Relaxed structures from a DFT study of self-trapped holes (a peroxide at charge +2) in amorphous In-Ga-Zn oxide (In:Ga:Zn = 2:1:3)

They can include metastable forms and reference structures, such as a clean host or a free molecule. Learned potentials proposed many of the starting structures, and made any amorphous part.

A periodic cell (Ga12In24O90Zn36, charge +2), relaxed in r2SCAN:
162
Lattice="12.6289 0 0 0 12.6289 0 0 0 12.6289" pbc="T T T"
O 4.469 1.047 0.098
O 10.248 4.889 0.435
Zn 4.261 5.51 0.389
O 5.781 4.241 0.521
O 0.305 6.947 0.525
Zn 11.733 11.817 0.542
O 0.637 3.601 0.705
O 8.564 10.444 0.743
O 7.67 7.233 0.841
O 0.578 0.466 0.887
Zn 11.896 8.582 1.113
In 6.58 11.375 1.097
Zn 9.017 1.398 1.153
Zn 1.368 2.134 1.706
In 11.394 3.588 1.714
In 1.373 5.545 1.674
Zn 9.084 6.037 1.657
O 1.848 10.139 1.799
Zn 4.422 1.087 2.002
O 5.034 6.193 2.03
In 5.988 8 2.129
Zn 1.655 12.022 2.112
O 6.146 2.183 2.163
O 8.077 0.042 2.254
Ga 6.244 4.098 2.347
O 10.89 11.68 2.307
Ga 9.157 11.147 2.391
O 9.996 2.298 2.648
O 6.723 9.88 2.641
O 5.372 12.143 2.708
O 2.701 1.187 2.767
O 7.936 4.734 2.838
O 12.289 5.06 2.855
O 2.23 7.043 3.014
O 11.956 8.686 3.033
Ga 2.435 8.881 3.026
O 0.027 2.353 3.125
O 4.257 9.066 3.064
O 2.481 4.296 3.191
O 9.864 6.889 3.221
In 11.477 0.697 3.439
Zn 11.84 6.762 3.593
In 3.877 5.87 3.702
O 0.577 12.045 3.743
In 6.708 0.87 3.804
Ga 4.909 10.663 3.753
O 5.142 4.15 3.888
Zn 9.058 3.427 3.985
O 6.738 7.557 4.003
O 9.071 10.284 3.993
Zn 3.682 2.799 4.109
Zn 0.027 10.226 4.21
Zn 10.316 8.701 4.264
In 0.766 3.914 4.426
Ga 7.52 9.226 4.369
In 8.296 6.25 4.542
O 3.448 11.455 4.621
O 1.688 9.235 4.725
In 2.076 0.455 4.789
O 4.933 1.487 4.98
O 7.634 2.499 5.005
O 0.225 6.041 5.204
O 6.026 10.071 5.238
O 10.913 0.332 5.397
O 2.164 2.47 5.391
O 9.635 4.733 5.383
O 7.691 12.429 5.379
O 4.58 6.711 5.511
O 8.791 8.164 5.466
Zn 6.087 3.716 5.563
O 11.387 9.781 5.633
Zn 9.997 11.239 5.693
O 12.027 3.225 5.831
In 1.642 7.471 5.877
O 7.081 5.311 6.009
O 3.319 6.051 6.039
Zn 11.393 5.055 6.161
Zn 5.087 8.57 6.222
Ga 8.072 1.302 6.385
In 2.708 10.61 6.39
O 1.338 12.162 6.548
Ga 11.358 1.707 6.57
O 3.309 8.713 6.904
In 4.72 1.228 7.043
In 6.786 11.214 6.962
O 9.617 1.886 7.145
Zn 8.607 4.564 7.062
O 8.887 10.652 7.168
Zn 1.6 2.549 7.325
O 5.174 3.379 7.276
Zn 6.571 6.648 7.256
Zn 8.758 8.618 7.338
O 4.628 11.586 7.346
Zn 11.85 9.181 7.432
O 6.644 8.601 7.477
O 6.777 0.858 7.704
O 0.757 7.94 7.681
O 1.672 4.477 7.757
In 3.689 4.804 7.845
O 12.552 1.63 8.048
O 11.447 5.491 7.999
O 8.519 6.441 8.04
O 3.054 1.542 8.2
In 0.579 12.147 8.548
O 5.432 5.917 8.617
O 10.356 8.385 8.567
O 8.14 3.646 8.661
O 2.213 10.681 8.708
Ga 10.245 6.571 8.768
Zn 2.575 8.61 8.799
O 11.796 10.622 8.784
In 0.678 6.058 8.855
Zn 9.184 2.117 8.986
Zn 9.246 11.024 9.017
O 7.067 11.01 9.105
Ga 3.992 11.081 9.05
In 6.162 3.899 9.273
Zn 6.383 9.183 9.37
O 2.556 6.828 9.613
Zn 12.557 2.905 9.71
O 4.464 9.391 9.673
O 9.18 0.316 9.802
In 6.69 0.254 9.897
O 4.049 4.146 9.915
Zn 7.816 6.491 9.865
Zn 3.558 2.222 9.951
O 4.546 12.424 10.147
Zn 4.267 6.169 10.247
O 5.906 2.134 10.368
O 10.621 2.66 10.36
O 12.536 7.517 10.391
O 12.404 0.195 10.457
O 0.141 4.732 10.516
O 9.836 5.914 10.47
In 11.483 9.352 10.498
O 7.378 8.157 10.634
O 1.732 2.278 10.736
Ga 10.735 0.836 10.785
O 9.587 10.274 10.786
O 7.278 4.941 10.88
In 9.185 4.035 11.304
Zn 1.657 7.145 11.529
Zn 1.608 3.976 11.622
Zn 4.489 8.874 11.622
Zn 1.244 0.671 11.68
In 11.509 6.191 11.768
O 5.004 6.97 11.826
Zn 8.856 11.765 11.826
O 2.58 8.753 11.88
O 2.386 11.716 11.935
Ga 4.191 12.043 11.921
O 7.092 12.62 12.023
In 8.649 8.714 12.143
Zn 6.671 6.018 12.337
O 10.564 8.064 12.384
O 12.444 10.137 12.39
O 10.281 0.358 12.507
In 6.259 2.216 12.464
O 8.305 2.615 12.506
O 2.493 5.47 12.467
Ga 1.685 10.129 12.558
O 5.052 10.526 12.562

A periodic cell (Ga12In24O90Zn36, charge +2), relaxed in HSE06:
162
Lattice="12.6289 0 0 0 12.6289 0 0 0 12.6289" pbc="T T T"
O 4.511 1.048 0.092
O 10.256 4.901 0.442
Zn 4.257 5.517 0.39
O 5.78 4.24 0.537
O 0.293 6.931 0.521
Zn 11.729 11.822 0.552
O 0.614 3.597 0.74
O 7.665 7.236 0.837
O 8.568 10.429 0.753
O 0.592 0.453 0.883
Zn 11.907 8.581 1.106
In 6.579 11.364 1.101
Zn 9.035 1.38 1.174
Zn 1.347 2.114 1.723
In 11.382 3.601 1.727
In 1.363 5.548 1.679
Zn 9.076 6.049 1.664
O 1.864 10.139 1.794
Zn 4.431 1.068 1.989
O 5.025 6.228 2.02
In 6.006 8.001 2.147
Zn 1.659 12.018 2.122
O 6.147 2.177 2.177
O 8.066 0.035 2.261
O 10.867 11.714 2.307
Ga 6.253 4.081 2.351
Ga 9.146 11.149 2.396
O 6.733 9.875 2.639
O 10.01 2.308 2.658
O 5.379 12.132 2.716
O 2.713 1.187 2.77
O 7.928 4.742 2.847
O 12.291 5.056 2.861
O 2.247 7.044 2.976
O 11.95 8.685 3.031
Ga 2.452 8.877 3.016
O 0.013 2.348 3.139
O 4.269 9.076 3.066
O 2.47 4.312 3.198
O 9.866 6.886 3.232
In 11.477 0.696 3.452
Zn 11.843 6.762 3.591
In 3.876 5.869 3.674
O 0.575 12.044 3.743
In 6.698 0.868 3.808
Ga 4.909 10.665 3.766
O 5.131 4.154 3.872
Zn 9.044 3.436 3.984
O 6.753 7.565 4.007
O 9.07 10.287 3.994
Zn 3.677 2.792 4.104
Zn 0.045 10.21 4.222
Zn 10.312 8.711 4.257
In 0.759 3.91 4.41
Ga 7.523 9.233 4.374
In 8.303 6.261 4.545
O 3.449 11.459 4.634
O 1.704 9.215 4.713
In 2.07 0.443 4.788
O 4.936 1.49 4.986
O 7.63 2.497 5.002
O 0.241 6.045 5.199
O 6.03 10.074 5.243
O 10.918 0.336 5.398
O 2.147 2.455 5.36
O 9.651 4.743 5.377
O 7.674 12.439 5.375
Zn 6.088 3.721 5.55
O 4.511 6.697 5.5
O 8.791 8.169 5.46
O 11.395 9.774 5.637
Zn 10.011 11.229 5.703
O 12.071 3.225 5.866
In 1.642 7.479 5.879
O 7.082 5.322 5.989
O 3.302 6.069 6.06
Zn 11.413 5.057 6.162
Zn 5.091 8.556 6.22
Ga 8.058 1.307 6.381
In 2.732 10.627 6.406
O 1.336 12.143 6.538
Ga 11.345 1.709 6.572
O 3.314 8.733 6.899
In 4.728 1.231 7.042
Zn 8.611 4.58 7.042
In 6.787 11.235 6.955
O 9.608 1.869 7.141
O 8.875 10.654 7.165
Zn 1.546 2.562 7.271
O 5.172 3.37 7.266
Zn 6.591 6.623 7.282
Zn 8.755 8.614 7.331
O 4.636 11.597 7.345
Zn 11.857 9.165 7.439
O 6.636 8.57 7.477
O 6.769 0.85 7.693
O 0.776 7.927 7.681
O 1.706 4.455 7.832
In 3.712 4.79 7.819
O 12.533 1.617 8.045
O 11.471 5.515 7.996
O 8.533 6.442 8.047
O 3.022 1.533 8.137
In 0.575 12.137 8.531
O 8.125 3.651 8.611
O 5.419 5.884 8.608
O 10.355 8.38 8.558
O 2.234 10.709 8.706
Ga 10.259 6.572 8.77
Zn 2.592 8.616 8.794
O 11.837 10.598 8.791
In 0.69 6.066 8.867
Zn 9.151 2.124 8.98
Zn 9.218 11.019 9.023
O 7.06 11.008 9.088
Ga 4.012 11.094 9.052
In 6.178 3.876 9.278
Zn 6.388 9.173 9.363
O 2.548 6.835 9.633
Zn 12.5 2.925 9.708
O 4.47 9.402 9.672
O 9.178 0.31 9.789
Zn 3.325 2.331 9.839
In 6.714 0.233 9.913
O 4.089 4.101 9.902
Zn 7.857 6.487 9.886
O 4.58 12.433 10.14
Zn 4.261 6.154 10.226
O 12.385 0.179 10.433
O 6.17 2.143 10.394
O 10.584 2.653 10.366
O 12.521 7.531 10.394
O 0.104 4.759 10.519
O 9.846 5.896 10.464
In 11.49 9.363 10.5
O 7.395 8.159 10.637
O 1.619 2.301 10.747
Ga 10.721 0.825 10.766
O 9.597 10.264 10.785
O 7.298 4.939 10.886
In 9.183 4.032 11.344
Zn 1.65 7.152 11.543
Zn 4.475 8.876 11.62
Zn 1.215 0.639 11.661
Zn 1.52 3.997 11.659
In 11.493 6.211 11.764
O 4.993 6.955 11.805
Zn 8.867 11.745 11.844
O 2.57 8.763 11.883
O 2.408 11.726 11.927
Ga 4.214 12.058 11.907
O 7.107 12.586 12.039
In 8.65 8.714 12.149
Zn 6.657 6.016 12.336
O 10.555 8.067 12.389
O 12.454 10.144 12.392
O 10.283 0.353 12.49
In 6.291 2.22 12.473
O 2.481 5.456 12.487
O 8.322 2.647 12.584
Ga 1.696 10.148 12.556
O 5.054 10.534 12.56

A periodic cell (Ga12In24O90Zn36), relaxed in r2SCAN:
162
Lattice="12.6289 0 0 0 12.6289 0 0 0 12.6289" pbc="T T T"
O 4.581 1.037 0.068
O 8.312 2.695 0.073
O 10.26 4.903 0.481
Zn 4.218 5.507 0.463
Zn 11.785 11.917 0.546
O 5.758 4.275 0.566
O 0.23 6.979 0.639
O 0.569 3.691 0.799
O 7.568 7.217 0.812
O 8.638 10.386 0.791
O 0.63 0.572 0.881
Zn 11.839 8.684 1.095
In 6.62 11.321 1.1
Zn 9.044 1.361 1.185
Zn 8.924 5.948 1.593
Zn 1.405 2.249 1.787
In 1.397 5.61 1.75
O 1.885 10.216 1.829
In 11.398 3.71 1.886
Zn 4.466 1.055 1.961
Zn 1.684 12.105 2.105
O 6.11 2.189 2.221
O 4.903 6.127 2.199
In 5.943 7.906 2.189
O 8.11 0.005 2.286
O 10.916 11.784 2.302
Ga 6.139 4.119 2.404
Ga 9.227 11.12 2.428
O 6.711 9.82 2.637
O 10.025 2.311 2.677
O 5.399 12.104 2.701
O 2.751 1.188 2.759
O 7.857 4.702 2.856
O 2.542 4.202 3.012
O 11.829 8.861 2.995
O 12.383 5.134 3.089
O 9.739 6.849 3.056
O 2.172 7.094 3.112
Ga 2.431 8.929 3.056
O 4.259 9.011 3.123
O 0.058 2.424 3.213
Zn 11.651 6.878 3.347
In 11.51 0.762 3.483
O 0.61 12.128 3.744
In 6.709 0.829 3.821
Ga 4.976 10.609 3.754
Zn 8.984 3.397 3.956
O 5.109 4.111 3.992
In 3.773 5.854 3.981
O 6.777 7.546 4.036
O 9.127 10.273 4.028
Zn 3.759 2.711 4.071
Zn 0.007 10.322 4.173
Ga 7.603 9.196 4.351
In 0.973 3.919 4.492
In 8.344 6.229 4.523
Zn 10.502 8.685 4.599
O 3.479 11.367 4.595
O 1.627 9.293 4.721
In 2.192 0.405 4.807
O 4.91 1.336 5.01
O 7.605 2.461 5.01
O 6.086 10.019 5.24
O 9.684 4.663 5.319
O 11.96 6.958 5.299
O 10.909 0.473 5.435
O 2.262 2.414 5.409
O 7.788 12.414 5.394
O 8.857 8.122 5.47
Zn 6.126 3.706 5.612
O 2.151 5.482 5.553
In 1.345 7.448 5.708
O 11.463 10.002 5.725
Zn 9.963 11.34 5.713
O 4.657 6.455 5.82
O 12.212 3.401 5.985
Zn 11.404 5.247 6.037
O 7.177 5.262 6.002
Zn 5.124 8.377 6.104
Ga 8.086 1.307 6.407
In 2.728 10.529 6.374
O 1.4 12.129 6.54
Ga 11.351 1.872 6.595
O 3.349 8.638 6.823
In 6.792 11.187 6.944
Zn 8.701 4.529 7.02
In 4.674 1.213 7.099
O 9.6 1.997 7.173
O 5.051 3.383 7.239
In 3.721 5.14 7.205
Zn 6.52 6.535 7.246
O 8.89 10.585 7.155
Zn 1.571 2.6 7.285
O 4.641 11.57 7.33
Zn 8.753 8.531 7.363
O 6.663 8.484 7.467
Zn 11.916 9.18 7.451
O 6.769 0.828 7.684
O 0.835 7.911 7.689
O 11.577 5.452 7.976
O 8.629 6.428 8.005
O 12.538 1.673 8.056
O 2.956 1.484 8.23
O 2.055 4.331 8.214
In 0.637 12.166 8.528
O 8.053 3.691 8.565
O 5.315 5.813 8.592
O 10.43 8.356 8.574
Zn 2.635 8.56 8.708
O 2.253 10.66 8.698
Ga 10.358 6.529 8.751
O 11.865 10.621 8.804
In 0.773 6.041 8.903
Zn 8.993 2.135 9.03
Zn 9.236 10.972 8.998
Ga 4.033 11.051 9.037
O 7.079 10.925 9.076
In 6.084 3.844 9.258
Zn 6.38 9.083 9.331
Zn 3.084 2.825 9.602
O 9.214 0.283 9.719
Zn 12.444 2.971 9.719
O 2.562 6.872 9.703
O 4.475 9.35 9.662
Zn 7.923 6.416 9.819
In 6.769 0.151 9.931
O 4.66 12.363 10.129
Zn 4.175 5.973 10.247
O 10.541 2.649 10.348
O 12.421 0.181 10.446
O 6.57 2.129 10.369
O 4.3 4.009 10.418
O 12.575 7.538 10.442
O 9.886 5.869 10.453
In 11.5 9.358 10.495
O 0.074 4.789 10.555
O 7.392 8.07 10.613
Ga 10.736 0.812 10.712
O 1.522 2.401 10.731
O 9.58 10.245 10.769
O 7.32 4.924 10.877
In 9.185 4.009 11.38
Zn 1.266 0.726 11.647
Zn 1.655 7.202 11.576
Zn 4.475 8.844 11.608
Zn 1.483 4.041 11.724
In 11.505 6.22 11.806
O 4.917 6.933 11.822
Zn 8.933 11.702 11.874
O 2.42 11.775 11.932
Ga 4.245 12.049 11.889
O 2.587 8.78 12.001
In 8.618 8.682 12.143
O 7.179 12.515 12.051
Zn 6.596 6.039 12.229
O 10.559 8.104 12.335
In 6.273 2.313 12.428
O 12.46 10.205 12.406
O 10.301 0.376 12.462
O 2.438 5.527 12.506
Ga 1.705 10.198 12.588
O 5.057 10.509 12.558

A periodic cell (Ga12In24O90Zn36, charge +1, net moment 1 μB), relaxed in r2SCAN:
162
Lattice="12.6289 0 0 0 12.6289 0 0 0 12.6289" pbc="T T T"
O 4.617 1.019 0.08
O 8.35 2.689 0.106
O 10.291 4.908 0.511
Zn 4.221 5.53 0.485
Zn 11.819 11.918 0.517
O 5.723 4.268 0.602
O 0.205 6.973 0.72
O 0.598 3.707 0.834
O 7.565 7.222 0.825
O 8.685 10.364 0.768
O 0.681 0.555 0.86
Zn 11.816 8.723 1.09
In 6.659 11.299 1.092
Zn 9.081 1.336 1.186
Zn 8.92 5.935 1.573
Zn 1.404 2.217 1.78
In 1.396 5.592 1.822
O 1.942 10.185 1.772
In 11.412 3.704 1.907
Zn 4.485 1.038 1.968
Zn 1.697 12.068 2.083
O 6.135 2.181 2.242
O 4.864 6.164 2.241
In 5.937 7.913 2.218
O 10.937 11.79 2.267
O 8.142 12.619 2.286
Ga 6.128 4.1 2.426
Ga 9.261 11.099 2.403
O 6.776 9.784 2.606
O 10.016 2.333 2.708
O 5.451 12.11 2.708
O 2.777 1.208 2.779
O 7.828 4.735 2.875
O 9.686 6.863 3.047
O 11.8 8.862 2.986
O 2.519 4.22 3.089
O 12.361 5.135 3.131
Ga 2.444 8.944 3.066
O 0.074 2.404 3.215
O 2.175 7.104 3.19
O 4.27 9.057 3.157
Zn 11.598 6.878 3.328
In 11.485 0.765 3.471
O 0.59 12.115 3.692
In 6.764 0.834 3.833
Ga 4.953 10.671 3.77
Zn 8.958 3.425 3.964
O 5.087 4.108 3.999
In 3.771 5.821 4.042
O 9.155 10.299 4.027
Zn 3.733 2.685 4.07
O 6.632 7.614 4.176
Zn 12.597 10.33 4.158
Ga 7.611 9.258 4.336
In 0.941 3.912 4.54
In 8.26 6.284 4.489
Zn 10.501 8.689 4.619
O 3.474 11.451 4.589
O 1.602 9.347 4.695
In 2.099 0.413 4.788
O 7.611 2.494 5.039
O 5.003 1.461 5.084
O 6.118 10.124 5.199
O 11.918 6.973 5.289
O 10.924 0.466 5.428
O 2.228 2.399 5.424
O 9.561 4.751 5.363
O 8.832 8.138 5.44
O 7.826 12.438 5.422
O 2.179 5.519 5.615
Zn 6.006 3.591 5.655
In 1.313 7.478 5.65
O 11.461 10.003 5.731
Zn 9.967 11.356 5.717
O 12.048 3.443 5.888
Zn 5.222 8.394 5.926
O 7.066 5.239 5.968
O 4.744 6.342 5.975
Zn 11.334 5.291 6.071
In 2.751 10.543 6.343
Ga 8.08 1.335 6.436
O 1.384 12.125 6.529
Ga 11.338 1.876 6.578
O 3.424 8.61 6.603
Zn 8.623 4.546 7.032
In 6.821 11.19 6.955
In 4.679 1.195 7.149
O 9.603 2.019 7.171
Zn 6.467 6.569 7.224
O 8.916 10.566 7.156
Zn 1.597 2.448 7.302
O 4.958 3.466 7.338
O 4.666 11.558 7.315
In 3.539 5.172 7.382
O 6.678 8.52 7.399
Zn 8.774 8.518 7.355
Zn 11.924 9.167 7.447
O 6.766 0.849 7.71
O 0.869 7.94 7.652
O 12.522 1.656 8.024
O 11.572 5.481 7.996
O 8.625 6.418 7.97
O 1.868 4.157 8.24
O 2.971 1.393 8.289
O 8.022 3.658 8.543
Zn 2.755 8.505 8.521
In 0.646 12.132 8.514
O 10.463 8.326 8.609
O 2.299 10.599 8.602
Ga 10.298 6.499 8.792
O 11.882 10.598 8.803
O 5.774 5.907 8.873
In 0.778 6.066 8.902
Zn 9.048 2.158 9.033
O 2.888 6.59 8.966
Ga 4.059 11.021 9.018
Zn 9.275 10.969 8.994
O 7.111 10.92 9.076
In 6.078 3.806 9.306
Zn 6.423 9.072 9.292
Zn 3.042 2.825 9.596
O 4.495 9.293 9.598
O 9.244 0.294 9.711
Zn 12.492 3.03 9.666
Zn 7.664 6.34 9.721
In 6.809 0.143 9.945
O 4.703 12.312 10.12
Zn 4.282 6.052 10.223
O 10.584 2.665 10.333
O 4.238 4.076 10.337
O 12.455 0.156 10.424
O 6.537 2.106 10.411
O 9.904 5.855 10.487
O 0.125 7.531 10.481
In 11.537 9.326 10.481
O 0.115 4.824 10.575
O 7.397 8.05 10.594
Ga 10.781 0.824 10.69
O 1.512 2.412 10.756
O 9.615 10.237 10.757
O 7.362 4.859 10.964
In 9.227 4.009 11.41
Zn 1.297 0.716 11.619
Zn 4.527 8.858 11.572
Zn 1.499 4.049 11.749
In 11.525 6.205 11.802
O 4.918 6.939 11.839
Zn 1.578 7.24 11.849
O 2.602 8.792 11.834
Zn 8.984 11.694 11.868
O 2.454 11.768 11.882
Ga 4.279 12.045 11.881
In 8.642 8.659 12.098
O 7.222 12.499 12.058
Zn 6.619 6.03 12.244
O 10.609 8.109 12.277
O 10.344 0.389 12.443
O 12.495 10.193 12.392
In 6.316 2.306 12.47
O 2.428 5.57 12.541
Ga 1.743 10.195 12.529
O 5.075 10.495 12.56

A periodic cell (Ga12In24O90Zn36, charge +1, net moment 1 μB), relaxed in HSE06:
162
Lattice="12.6289 0 0 0 12.6289 0 0 0 12.6289" pbc="T T T"
O 4.633 1.009 0.085
O 8.338 2.675 0.102
O 10.287 4.912 0.523
Zn 4.212 5.561 0.505
Zn 11.815 11.923 0.51
O 5.71 4.267 0.615
O 0.183 6.953 0.709
O 0.694 0.536 0.85
O 0.579 3.692 0.838
O 7.561 7.222 0.827
O 8.689 10.379 0.764
Zn 11.823 8.714 1.087
In 6.659 11.301 1.091
Zn 9.084 1.342 1.198
Zn 8.912 5.949 1.605
Zn 1.392 2.194 1.779
In 1.362 5.578 1.813
O 1.941 10.17 1.776
In 11.404 3.694 1.905
Zn 4.49 1.023 1.968
Zn 1.696 12.055 2.088
In 5.959 7.916 2.243
O 8.123 0.002 2.283
O 6.123 2.187 2.261
O 4.885 6.175 2.256
O 10.916 11.824 2.25
Ga 6.12 4.101 2.438
Ga 9.248 11.127 2.397
O 6.807 9.778 2.588
O 10.012 2.351 2.716
O 5.464 12.106 2.711
O 2.78 1.194 2.782
O 7.803 4.756 2.891
O 11.799 8.846 2.986
O 2.48 4.214 3.083
O 12.348 5.115 3.122
O 9.661 6.889 3.077
O 2.192 7.09 3.145
Ga 2.468 8.928 3.058
O 4.289 9.075 3.131
O 0.057 2.387 3.201
Zn 11.575 6.854 3.358
In 11.486 0.756 3.469
O 0.587 12.097 3.693
In 6.751 0.85 3.846
Ga 4.952 10.683 3.771
Zn 8.948 3.452 3.983
O 5.049 4.101 3.994
In 3.731 5.786 3.993
O 9.161 10.337 4.023
Zn 3.727 2.654 4.091
O 6.624 7.664 4.206
Zn 0.001 10.297 4.178
Ga 7.622 9.299 4.329
In 0.922 3.881 4.523
In 8.243 6.308 4.524
Zn 10.475 8.725 4.564
O 3.463 11.431 4.588
O 1.633 9.301 4.696
In 2.093 0.381 4.79
O 4.98 1.423 5.082
O 7.578 2.532 5.059
O 6.144 10.178 5.185
O 11.956 6.927 5.287
O 10.962 0.451 5.416
O 2.2 2.368 5.405
O 9.537 4.777 5.36
O 8.832 8.174 5.435
O 7.801 12.491 5.428
O 2.223 5.519 5.61
In 1.31 7.45 5.645
Zn 6.003 3.662 5.662
O 11.47 9.973 5.73
Zn 10.008 11.357 5.737
O 12.061 3.421 5.883
Zn 5.307 8.431 5.909
O 6.955 5.356 5.952
O 4.737 6.329 5.964
Zn 11.315 5.264 6.076
In 2.788 10.523 6.347
Ga 8.049 1.381 6.455
O 1.407 12.09 6.529
Ga 11.348 1.857 6.57
O 3.501 8.603 6.582
Zn 8.55 4.601 7.014
In 6.832 11.235 6.953
In 4.684 1.194 7.135
O 9.622 1.953 7.165
O 8.919 10.614 7.164
Zn 1.592 2.416 7.292
O 4.924 3.488 7.322
Zn 6.52 6.622 7.323
Zn 8.802 8.564 7.344
O 4.681 11.554 7.314
In 3.491 5.101 7.397
O 6.709 8.565 7.411
Zn 11.945 9.141 7.449
O 0.904 7.918 7.638
O 6.741 0.855 7.715
O 12.526 1.621 8.011
O 11.575 5.496 8
O 8.618 6.408 7.996
O 1.807 4.132 8.24
O 2.993 1.395 8.267
O 7.944 3.57 8.439
Zn 2.805 8.477 8.482
In 0.653 12.101 8.499
O 10.459 8.321 8.592
O 2.326 10.585 8.581
Ga 10.297 6.5 8.79
O 11.939 10.558 8.813
O 5.823 5.919 8.934
In 0.771 6.072 8.902
O 2.897 6.549 8.928
Zn 9.087 2.186 9.013
Ga 4.074 11.012 9.012
Zn 9.239 11.008 9.014
O 7.11 10.962 9.074
In 6.083 3.813 9.309
Zn 6.445 9.108 9.309
Zn 3.038 2.796 9.602
O 4.51 9.29 9.603
O 9.241 0.315 9.729
Zn 12.517 3.041 9.652
Zn 7.694 6.355 9.782
In 6.788 0.169 9.956
O 4.7 12.296 10.124
Zn 4.295 6.05 10.212
O 10.588 2.678 10.332
O 4.232 4.078 10.283
O 12.455 0.158 10.397
O 6.485 2.114 10.431
O 9.909 5.842 10.483
O 0.111 7.535 10.476
In 11.534 9.33 10.483
O 0.117 4.843 10.579
O 7.422 8.082 10.611
Ga 10.787 0.834 10.681
O 1.515 2.41 10.766
O 9.631 10.244 10.756
O 7.395 4.841 10.982
In 9.244 4.003 11.448
Zn 1.292 0.695 11.603
Zn 4.516 8.854 11.577
Zn 1.477 4.049 11.758
In 11.512 6.214 11.792
O 4.92 6.927 11.84
Zn 1.562 7.237 11.858
O 2.595 8.781 11.851
Zn 8.984 11.708 11.859
O 2.465 11.756 11.887
Ga 4.288 12.038 11.884
O 7.213 12.479 12.049
In 8.647 8.674 12.118
Zn 6.611 6.003 12.264
O 10.601 8.11 12.273
O 10.35 0.399 12.429
O 12.501 10.189 12.393
In 6.306 2.319 12.478
Ga 1.746 10.192 12.534
O 2.418 5.564 12.563
O 5.08 10.495 12.567
